Relaxed structures from a DFT study of the reaction ZrCl4 → ZrCl3* + Cl* (dissociative adsorption) on bare Si(100), with buckled dimers (p(2×2))

They can include metastable forms, forms that only their symmetry keeps from distorting, and reference structures, such as a clean host or a free molecule. Many lattices were held, and may come from another functional. Learned potentials proposed many of the starting structures, and made any amorphous part.

A slab (4 Cl, 16 H, 56 Si and 1 Zr atoms), relaxed in r2SCAN+rVV10 with the first 32 atoms held:
77
Lattice="10.8715 0 0 0 10.8715 0 0 0 27.5" pbc="T T F"
H 0.814 0.797 6.007
H 6.227 0.815 6
H 1.92 1.904 6.007
H 7.338 1.927 6
H 3.515 3.532 6.007
H 8.969 3.509 6
H 4.622 4.638 6.007
H 10.08 4.62 6
H 6.25 6.233 6.007
H 0.791 6.251 6
H 7.356 7.339 6.007
H 1.903 7.362 6
H 3.533 8.945 6
H 8.951 8.968 6.007
H 4.644 10.056 6
H 10.057 10.074 6.007
Si 0 0 6.928
Si 5.436 0 6.928
Si 2.718 2.718 6.928
Si 8.154 2.718 6.928
Si 0 5.436 6.928
Si 5.436 5.436 6.928
Si 2.718 8.154 6.928
Si 8.154 8.154 6.928
Si 4.077 1.359 8.287
Si 9.513 1.359 8.287
Si 1.359 4.077 8.287
Si 6.795 4.077 8.287
Si 4.077 6.795 8.287
Si 9.513 6.795 8.287
Si 1.359 9.513 8.287
Si 6.795 9.513 8.287
Si 8.144 0.01 9.644
Si 5.478 2.679 9.638
Si 10.828 2.762 9.644
Si 2.708 5.445 9.643
Si 8.17 5.419 9.643
Si 0.038 8.112 9.638
Si 5.394 8.195 9.64
Si 2.725 10.864 9.644
Si 1.335 1.381 10.906
Si 4.096 4.056 10.905
Si 6.779 6.811 10.894
Si 9.532 9.492 10.906
Si 6.819 1.35 11.085
Si 9.496 4.092 11.105
Si 1.367 6.771 11.084
Si 4.057 9.532 11.09
Si 2.72 2.715 12.233
Si 5.461 5.415 12.214
Si 8.175 8.127 12.215
Si 0.002 10.868 12.235
Si 5.428 0.023 12.48
Si 8.153 2.711 12.512
Si 0.004 5.437 12.511
Si 2.692 8.163 12.48
Si 6.657 4.092 13.749
Si 4.155 6.743 13.688
Si 6.846 9.431 13.689
Si 9.669 1.362 13.769
Si 4.078 1.506 13.766
Si 1.354 3.919 13.768
Si 9.499 6.933 13.752
Si 1.209 9.51 13.768
Si 2.029 0.689 14.512
Si 3.423 4.684 14.501
Si 8.905 10.163 14.5
Si 7.618 5.971 14.793
Si 5.943 7.642 14.909
Si 0.45 2.267 15.22
Si 5.021 3.149 15.206
Si 10.441 8.567 15.212
Cl 7.846 5.735 16.939
Cl 4.245 9.42 17.509
Zr 5.88 7.751 17.622
Cl 7.715 8.868 18.548
Cl 4.757 5.965 18.629

A slab (4 Cl, 16 H, 56 Si and 1 Zr atoms), relaxed in r2SCAN+rVV10 with the first 32 atoms held:
77
Lattice="10.8715 0 0 0 10.8715 0 0 0 27.5" pbc="T T F"
H 0.814 0.797 6.007
H 6.227 0.815 6
H 1.92 1.904 6.007
H 7.338 1.927 6
H 3.515 3.532 6.007
H 8.969 3.509 6
H 4.622 4.638 6.007
H 10.08 4.62 6
H 6.25 6.233 6.007
H 0.791 6.251 6
H 7.356 7.339 6.007
H 1.903 7.362 6
H 3.533 8.945 6
H 8.951 8.968 6.007
H 4.644 10.056 6
H 10.057 10.074 6.007
Si 0 0 6.928
Si 5.436 0 6.928
Si 2.718 2.718 6.928
Si 8.154 2.718 6.928
Si 0 5.436 6.928
Si 5.436 5.436 6.928
Si 2.718 8.154 6.928
Si 8.154 8.154 6.928
Si 4.077 1.359 8.287
Si 9.513 1.359 8.287
Si 1.359 4.077 8.287
Si 6.795 4.077 8.287
Si 4.077 6.795 8.287
Si 9.513 6.795 8.287
Si 1.359 9.513 8.287
Si 6.795 9.513 8.287
Si 8.144 0.01 9.644
Si 5.477 2.679 9.643
Si 10.827 2.762 9.641
Si 2.707 5.446 9.643
Si 8.172 5.418 9.641
Si 0.038 8.113 9.643
Si 5.394 8.195 9.637
Si 2.725 10.865 9.645
Si 1.334 1.384 10.905
Si 4.095 4.061 10.907
Si 6.781 6.811 10.887
Si 9.528 9.495 10.909
Si 6.82 1.347 11.091
Si 9.497 4.09 11.104
Si 1.369 6.77 11.091
Si 4.058 9.53 11.089
Si -0.001 0.001 12.234
Si 2.719 2.718 12.232
Si 5.469 5.416 12.21
Si 8.173 8.122 12.212
Si 5.429 0.012 12.485
Si 8.155 2.714 12.515
Si 0.002 5.434 12.513
Si 2.703 8.16 12.485
Si 6.665 4.107 13.749
Si 4.174 6.74 13.695
Si 9.479 6.922 13.748
Si 6.848 9.415 13.698
Si 9.672 1.365 13.777
Si 4.074 1.505 13.757
Si 1.353 3.916 13.773
Si 1.21 9.512 13.759
Si 2.026 0.688 14.51
Si 3.427 4.68 14.497
Si 8.908 10.162 14.5
Si 7.686 5.9 14.891
Si 5.98 7.606 14.942
Si 0.45 2.27 15.238
Si 5.025 3.145 15.192
Si 10.441 8.56 15.193
Cl 8.183 5.404 16.853
Cl 3.631 9.974 17.031
Zr 5.26 8.333 17.411
Cl 4.432 6.364 18.322
Cl 7.245 9.155 18.294

A slab (4 Cl, 16 H, 56 Si and 1 Zr atoms), relaxed in r2SCAN+rVV10 with the first 32 atoms held:
77
Lattice="10.8715 0 0 0 10.8715 0 0 0 27.5" pbc="T T F"
H 0.814 0.797 6.007
H 6.227 0.815 6
H 1.92 1.904 6.007
H 7.338 1.927 6
H 3.515 3.532 6.007
H 8.969 3.509 6
H 4.622 4.638 6.007
H 10.08 4.62 6
H 6.25 6.233 6.007
H 0.791 6.251 6
H 7.356 7.339 6.007
H 1.903 7.362 6
H 3.533 8.945 6
H 8.951 8.968 6.007
H 4.644 10.056 6
H 10.057 10.074 6.007
Si 0 0 6.928
Si 5.436 0 6.928
Si 2.718 2.718 6.928
Si 8.154 2.718 6.928
Si 0 5.436 6.928
Si 5.436 5.436 6.928
Si 2.718 8.154 6.928
Si 8.154 8.154 6.928
Si 4.077 1.359 8.287
Si 9.513 1.359 8.287
Si 1.359 4.077 8.287
Si 6.795 4.077 8.287
Si 4.077 6.795 8.287
Si 9.513 6.795 8.287
Si 1.359 9.513 8.287
Si 6.795 9.513 8.287
Si 8.144 0.01 9.644
Si 5.478 2.679 9.638
Si 10.827 2.762 9.644
Si 2.708 5.445 9.643
Si 8.17 5.42 9.643
Si 0.038 8.112 9.638
Si 5.394 8.196 9.64
Si 2.725 10.865 9.645
Si 1.336 1.382 10.908
Si 4.097 4.056 10.905
Si 6.778 6.81 10.894
Si 9.532 9.493 10.906
Si 6.818 1.35 11.085
Si 9.495 4.092 11.105
Si 1.367 6.771 11.084
Si 4.056 9.532 11.09
Si 2.72 2.717 12.235
Si 5.461 5.414 12.215
Si 8.172 8.129 12.213
Si 0.002 10.869 12.235
Si 5.425 0.025 12.481
Si 8.151 2.713 12.512
Si 0.006 5.435 12.51
Si 2.692 8.162 12.481
Si 4.156 6.743 13.689
Si 9.495 6.93 13.746
Si 6.844 9.434 13.69
Si 9.669 1.364 13.768
Si 4.077 1.509 13.769
Si 1.356 3.921 13.77
Si 6.654 4.089 13.753
Si 1.21 9.511 13.769
Si 2.027 0.689 14.513
Si 3.425 4.686 14.502
Si 8.901 10.168 14.501
Si 7.616 5.972 14.79
Si 5.945 7.644 14.909
Si 0.451 2.267 15.22
Si 5.02 3.148 15.214
Si 10.435 8.568 15.201
Cl 7.858 5.75 16.937
Cl 4.085 9.243 17.485
Zr 5.802 7.657 17.621
Cl 4.726 5.793 18.538
Cl 7.525 8.816 18.689

A slab (4 Cl, 16 H, 56 Si and 1 Zr atoms), relaxed in r2SCAN+rVV10 with the first 32 atoms held:
77
Lattice="10.8715 0 0 0 10.8715 0 0 0 27.5" pbc="T T F"
H 0.814 0.797 6.007
H 6.227 0.815 6
H 1.92 1.904 6.007
H 7.338 1.927 6
H 3.515 3.532 6.007
H 8.969 3.509 6
H 4.622 4.638 6.007
H 10.08 4.62 6
H 6.25 6.233 6.007
H 0.791 6.251 6
H 7.356 7.339 6.007
H 1.903 7.362 6
H 3.533 8.945 6
H 8.951 8.968 6.007
H 4.644 10.056 6
H 10.057 10.074 6.007
Si 0 0 6.928
Si 5.436 0 6.928
Si 2.718 2.718 6.928
Si 8.154 2.718 6.928
Si 0 5.436 6.928
Si 5.436 5.436 6.928
Si 2.718 8.154 6.928
Si 8.154 8.154 6.928
Si 4.077 1.359 8.287
Si 9.513 1.359 8.287
Si 1.359 4.077 8.287
Si 6.795 4.077 8.287
Si 4.077 6.795 8.287
Si 9.513 6.795 8.287
Si 1.359 9.513 8.287
Si 6.795 9.513 8.287
Si 8.113 0.044 9.636
Si 5.454 2.708 9.643
Si 10.867 2.718 9.649
Si 8.196 5.394 9.638
Si 2.688 5.475 9.64
Si 0.009 8.141 9.648
Si 5.403 8.178 9.635
Si 2.752 10.834 9.646
Si 1.371 1.322 10.932
Si 4.067 4.094 10.911
Si 6.8 6.787 10.869
Si 9.495 9.551 10.905
Si 6.779 1.377 11.088
Si 9.534 4.05 11.086
Si 1.357 6.812 11.084
Si 4.08 9.498 11.104
Si 2.725 2.72 12.235
Si 5.462 5.444 12.222
Si 8.118 8.165 12.177
Si 0.01 10.842 12.274
Si 5.428 0.012 12.491
Si 8.182 2.687 12.495
Si 0.027 5.419 12.467
Si 2.696 8.164 12.52
Si 9.429 6.878 13.597
Si 6.798 4.171 13.728
Si 4.067 6.644 13.743
Si 6.956 9.562 13.744
Si 9.509 1.184 13.789
Si 3.927 1.353 13.768
Si 1.507 4.063 13.757
Si 1.301 9.614 13.815
Si 0.688 2.007 14.507
Si 4.734 3.41 14.514
Si 6.062 7.571 14.476
Si 10.243 8.683 14.84
Si 7.736 5.96 14.958
Si 2.262 0.434 15.196
Si 3.165 4.991 15.201
Si 8.586 10.415 15.259
Cl 10.591 7.663 16.755
Cl 10.757 4.204 17.336
Zr 8.82 5.528 17.453
Cl 7.189 3.878 17.725
Cl 8.331 6.927 19.254

A slab (4 Cl, 16 H, 56 Si and 1 Zr atoms), relaxed in r2SCAN+rVV10 with the first 32 atoms held:
77
Lattice="10.8715 0 0 0 10.8715 0 0 0 27.5" pbc="T T F"
H 0.814 0.797 6.007
H 6.227 0.815 6
H 1.92 1.904 6.007
H 7.338 1.927 6
H 3.515 3.532 6.007
H 8.969 3.509 6
H 4.622 4.638 6.007
H 10.08 4.62 6
H 6.25 6.233 6.007
H 0.791 6.251 6
H 7.356 7.339 6.007
H 1.903 7.362 6
H 3.533 8.945 6
H 8.951 8.968 6.007
H 4.644 10.056 6
H 10.057 10.074 6.007
Si 0 0 6.928
Si 5.436 0 6.928
Si 2.718 2.718 6.928
Si 8.154 2.718 6.928
Si 0 5.436 6.928
Si 5.436 5.436 6.928
Si 2.718 8.154 6.928
Si 8.154 8.154 6.928
Si 4.077 1.359 8.287
Si 9.513 1.359 8.287
Si 1.359 4.077 8.287
Si 6.795 4.077 8.287
Si 4.077 6.795 8.287
Si 9.513 6.795 8.287
Si 1.359 9.513 8.287
Si 6.795 9.513 8.287
Si 8.115 0.039 9.643
Si 5.465 2.688 9.625
Si 8.188 5.399 9.641
Si 2.674 5.48 9.637
Si 0.005 8.149 9.645
Si 2.755 10.837 9.64
Si 10.86 2.733 9.652
Si 5.421 8.165 9.652
Si 1.369 1.329 10.919
Si 4.073 4.079 10.853
Si 6.825 6.783 10.92
Si 9.488 9.535 10.917
Si 6.78 1.374 11.096
Si 9.516 4.063 11.092
Si 1.334 6.819 11.089
Si 4.09 9.508 11.091
Si 2.745 2.73 12.19
Si 5.422 5.406 12.19
Si 8.157 8.155 12.261
Si 10.869 10.866 12.258
Si 8.159 2.706 12.507
Si 10.838 5.461 12.486
Si 2.692 8.186 12.486
Si 5.448 10.866 12.505
Si 1.458 4.05 13.655
Si 4.103 6.692 13.654
Si 9.485 1.192 13.789
Si 3.927 1.352 13.75
Si 6.804 4.229 13.753
Si 9.377 6.838 13.776
Si 6.959 9.537 13.789
Si 1.316 9.649 13.774
Si 0.672 2.013 14.472
Si 4.811 3.345 14.549
Si 6.138 7.479 14.474
Si 10.279 8.748 14.837
Si 3.147 5.006 15.005
Si 2.253 0.458 15.18
Si 7.698 5.901 15.185
Si 8.583 10.439 15.296
Cl 0.079 4.755 16.68
Cl 3.413 8.082 16.682
Cl 0.022 8.149 16.939
Zr 1.861 6.303 17.101
Cl 2.593 5.568 19.164

A slab (4 Cl, 16 H, 56 Si and 1 Zr atoms), relaxed in r2SCAN+rVV10 with the first 32 atoms held:
77
Lattice="10.8715 0 0 0 10.8715 0 0 0 27.5" pbc="T T F"
H 0.814 0.798 6.007
H 6.227 0.815 6
H 1.92 1.904 6.007
H 7.338 1.927 6
H 3.515 3.532 6.007
H 8.969 3.509 6
H 4.622 4.638 6.007
H 10.08 4.62 6
H 6.25 6.233 6.007
H 0.791 6.251 6
H 7.356 7.339 6.007
H 1.903 7.362 6
H 3.533 8.945 6
H 8.951 8.968 6.007
H 4.644 10.056 6
H 10.057 10.074 6.007
Si 0 0 6.928
Si 5.436 0 6.928
Si 2.718 2.718 6.928
Si 8.154 2.718 6.928
Si 0 5.436 6.928
Si 5.436 5.436 6.928
Si 2.718 8.154 6.928
Si 8.154 8.154 6.928
Si 4.077 1.359 8.287
Si 9.513 1.359 8.287
Si 1.359 4.077 8.287
Si 6.795 4.077 8.287
Si 4.077 6.795 8.287
Si 9.513 6.795 8.287
Si 1.359 9.513 8.287
Si 6.795 9.513 8.287
Si 8.142 0.004 9.643
Si 5.481 2.662 9.64
Si 10.843 2.758 9.647
Si 2.701 5.447 9.635
Si 8.17 5.426 9.636
Si 0.029 8.115 9.645
Si 5.391 8.211 9.641
Si 2.73 10.869 9.644
Si 1.356 1.38 10.925
Si 4.088 4.046 10.879
Si 6.785 6.826 10.88
Si 9.517 9.493 10.923
Si 6.809 1.316 11.099
Si 9.498 4.093 11.084
Si 1.374 6.781 11.083
Si 4.063 9.56 11.101
Si 5.436 5.435 12.142
Si 0 0 12.232
Si 2.737 2.724 12.253
Si 8.139 8.147 12.251
Si 8.161 2.695 12.469
Si 0 5.438 12.49
Si 2.709 8.181 12.468
Si 5.434 0.007 12.562
Si 6.675 4.123 13.622
Si 4.195 6.75 13.619
Si 1.349 3.916 13.727
Si 9.525 6.959 13.731
Si 9.643 1.34 13.754
Si 4.097 1.552 13.841
Si 6.782 9.336 13.826
Si 1.23 9.537 13.755
Si 2.018 0.736 14.517
Si 8.858 10.142 14.519
Si 3.256 4.897 14.673
Si 7.618 5.976 14.673
Si 5.021 3.346 15.139
Si 5.861 7.542 15.114
Si 0.422 2.284 15.183
Si 10.453 8.592 15.187
Cl 7.986 5.345 16.778
Cl 2.842 5.552 16.769
Zr 5.409 5.503 17.186
Cl 5.813 3.894 18.846
Cl 4.988 7.197 18.754

A slab (4 Cl, 16 H, 56 Si and 1 Zr atoms), relaxed in r2SCAN+rVV10 with the first 32 atoms held:
77
Lattice="10.8715 0 0 0 10.8715 0 0 0 27.5" pbc="T T F"
H 0.814 0.797 6.007
H 6.227 0.815 6
H 1.92 1.904 6.007
H 7.338 1.927 6
H 3.515 3.532 6.007
H 8.969 3.509 6
H 4.622 4.638 6.007
H 10.08 4.62 6
H 6.25 6.233 6.007
H 0.791 6.251 6
H 7.356 7.339 6.007
H 1.903 7.362 6
H 3.533 8.945 6
H 8.951 8.968 6.007
H 4.644 10.056 6
H 10.057 10.074 6.007
Si 0 0 6.928
Si 5.436 0 6.928
Si 2.718 2.718 6.928
Si 8.154 2.718 6.928
Si 0 5.436 6.928
Si 5.436 5.436 6.928
Si 2.718 8.154 6.928
Si 8.154 8.154 6.928
Si 4.077 1.359 8.287
Si 9.513 1.359 8.287
Si 1.359 4.077 8.287
Si 6.795 4.077 8.287
Si 4.077 6.795 8.287
Si 9.513 6.795 8.287
Si 1.359 9.513 8.287
Si 6.795 9.513 8.287
Si 8.134 0.03 9.64
Si 5.473 2.675 9.647
Si 10.842 2.743 9.639
Si 8.161 5.415 9.645
Si 2.702 5.453 9.638
Si 0.03 8.136 9.644
Si 5.402 8.183 9.638
Si 2.75 10.843 9.65
Si 1.352 1.355 10.907
Si 4.103 4.08 10.902
Si 6.769 6.798 10.908
Si 9.515 9.523 10.91
Si 6.791 1.332 11.109
Si 9.47 4.042 11.079
Si 1.395 6.819 11.074
Si 4.097 9.525 11.106
Si 10.824 0.063 12.247
Si 2.745 2.698 12.198
Si 5.399 5.466 12.241
Si 8.069 8.232 12.186
Si 10.852 5.449 12.379
Si 8.13 2.675 12.529
Si 2.778 8.149 12.511
Si 5.5 10.805 12.555
Si 9.402 6.901 13.536
Si 1.422 4.019 13.588
Si 4.071 1.462 13.744
Si 6.675 4.153 13.707
Si 1.279 9.581 13.693
Si 9.492 1.188 13.82
Si 4.246 6.771 13.803
Si 6.918 9.37 13.875
Si 2.003 0.767 14.516
Si 7.606 6.032 14.75
Si 10.239 8.711 14.755
Si 0.329 2.363 15.011
Si 4.822 3.346 14.96
Si 3.096 5.067 15.014
Si 5.919 7.684 15.282
Si 8.583 10.385 15.291
Zr 0.693 4.811 16.198
Cl 8.859 5.039 16.41
Cl 0.394 7.49 16.429
Cl 5.377 2.795 16.88
Cl 1.344 4.169 18.31

A slab (4 Cl, 16 H, 56 Si and 1 Zr atoms), relaxed in r2SCAN+rVV10 with the first 32 atoms held:
77
Lattice="10.8715 0 0 0 10.8715 0 0 0 27.5" pbc="T T F"
H 0.814 0.798 6.007
H 6.227 0.815 6
H 1.92 1.904 6.007
H 7.338 1.927 6
H 3.515 3.532 6.007
H 8.969 3.509 6
H 4.622 4.638 6.007
H 10.08 4.62 6
H 6.25 6.233 6.007
H 0.791 6.251 6
H 7.356 7.339 6.007
H 1.903 7.362 6
H 3.533 8.945 6
H 8.951 8.968 6.007
H 4.644 10.056 6
H 10.057 10.074 6.007
Si 0 0 6.928
Si 5.436 0 6.928
Si 2.718 2.718 6.928
Si 8.154 2.718 6.928
Si 0 5.436 6.928
Si 5.436 5.436 6.928
Si 2.718 8.154 6.928
Si 8.154 8.154 6.928
Si 4.077 1.359 8.287
Si 9.513 1.359 8.287
Si 1.359 4.077 8.287
Si 6.795 4.077 8.287
Si 4.077 6.795 8.287
Si 9.513 6.795 8.287
Si 1.359 9.513 8.287
Si 6.795 9.513 8.287
Si 8.135 0.023 9.631
Si 5.47 2.69 9.647
Si 2.714 5.445 9.643
Si 8.172 5.415 9.634
Si 0.055 8.107 9.636
Si 5.384 8.197 9.642
Si 2.722 10.861 9.646
Si 10.841 2.744 9.654
Si 1.358 1.37 10.941
Si 4.088 4.067 10.925
Si 6.762 6.788 10.875
Si 9.538 9.506 10.861
Si 6.805 1.347 11.088
Si 9.504 4.092 11.091
Si 1.399 6.781 11.098
Si 4.036 9.528 11.101
Si 8.154 8.15 12.121
Si 5.436 5.449 12.238
Si 10.858 10.851 12.232
Si 2.719 2.727 12.267
Si 5.384 0.033 12.481
Si 8.14 2.733 12.494
Si 0.055 5.407 12.484
Si 2.727 8.144 12.552
Si 9.48 6.924 13.598
Si 6.829 9.383 13.593
Si 9.686 1.38 13.71
Si 6.579 4.049 13.732
Si 4.103 1.552 13.809
Si 1.439 3.966 13.783
Si 4.186 6.697 13.796
Si 1.226 9.552 13.798
Si 2.024 0.763 14.518
Si 7.646 5.938 14.634
Si 8.649 10.367 14.654
Si 3.291 4.854 14.981
Si 5.98 7.69 15.043
Si 10.3 8.614 15.069
Si 0.432 2.309 15.171
Si 5.026 3.163 15.312
Zr 8.117 8.139 16.626
Cl 8.39 5.576 16.722
Cl 7.911 10.731 16.726
Cl 2.622 5.554 16.834
Cl 8.025 8.147 18.956
